Relaxed surfaces of AgLaC2O6 (C2/c)

Miller indices refer to the conventional cell with roughly a = 9.8 Å, b = 9.1 Å, c = 7.6 Å, beta = 121.6°. A slab's termination, or an adsorbate's site, needn't be the most stable one. Unless it was free, the lattice is the bulk crystal's, which may come from another functional.

A (22-1) slab (8 Ag, 16 C, 8 La and 48 O atoms), relaxed in r2SCAN:
80
Lattice="6.6179 0 0 1.4907 12.8368 0 0 0 27.3512" pbc="T T F"
O 6.852 9.048 7.7
O 3.328 5.383 7.895
O 6.59 6.933 8.343
O 4.145 12.212 8.33
O 4.95 0.752 8.539
O 0.301 1.834 8.619
C 6.599 8.151 8.589
C 3.409 11.178 8.609
C 5.659 1.835 8.687
Ag 5.723 4.988 8.669
O 4.06 10.066 8.723
La 6.412 11.051 8.833
O 2.168 11.264 8.793
O 4.961 2.905 8.911
C 2.745 5.255 8.969
La 2.656 1.748 9.111
Ag 3.277 8.114 9.117
O 2.211 4.117 9.392
O 6.353 8.638 9.816
O 2.623 6.22 9.861
O 1.93 0.305 11.111
O 6.35 11.798 11.099
O 6.231 5.66 11.383
O 2.584 2.353 11.505
C 5.623 4.595 11.808
La 1.998 4.821 11.798
Ag 2.595 11.251 11.758
C 1.979 1.292 11.952
O 6.367 3.552 11.997
O 4.386 4.59 12.053
La 6.002 8.056 12.132
O 3.62 8.28 12.056
O 1.66 9.364 12.2
C 2.376 8.288 12.261
C 5.974 11.613 12.3
O 1.724 7.2 12.528
Ag 5.401 1.661 12.578
O 5.519 10.468 12.696
O 1.459 1.253 13.094
O 6.038 12.548 13.182
O 5.494 6.397 14.169
O 1.964 4.855 14.257
O 6.013 8.476 14.655
Ag 4.64 4.447 14.773
O 3.19 11.744 14.824
C 5.558 7.332 15.052
C 2.538 10.656 15.09
O 3.254 9.58 15.151
La 5.53 10.889 15.219
O 5.655 1.517 15.298
O 1.294 10.664 15.295
O 3.674 2.556 15.354
C 1.444 4.816 15.399
C 4.418 1.513 15.543
La 1.425 1.287 15.553
Ag 2.319 7.693 15.594
O 0.839 3.755 15.846
O 3.81 0.447 15.968
O 1.493 5.802 16.24
O 5.182 7.147 16.252
O 5.179 10.306 17.535
O 2.292 12.724 17.49
O 1.212 1.99 17.96
La 0.768 4.36 18.24
Ag 1.637 10.831 18.234
C 0.678 0.853 18.383
O 5.08 3.202 18.44
La 5.12 7.893 18.518
O 2.747 7.68 18.558
O 7.472 8.878 18.628
Ag 4.319 1.119 18.683
O 3.122 4.274 18.732
C 4.382 4.273 18.664
C 1.505 7.766 18.742
O 5.091 5.355 18.812
C 4.934 10.793 18.762
O 7.387 6.732 19.021
O 4.942 12.011 19.009
O 0.095 0.724 19.456
O 4.68 9.896 19.651
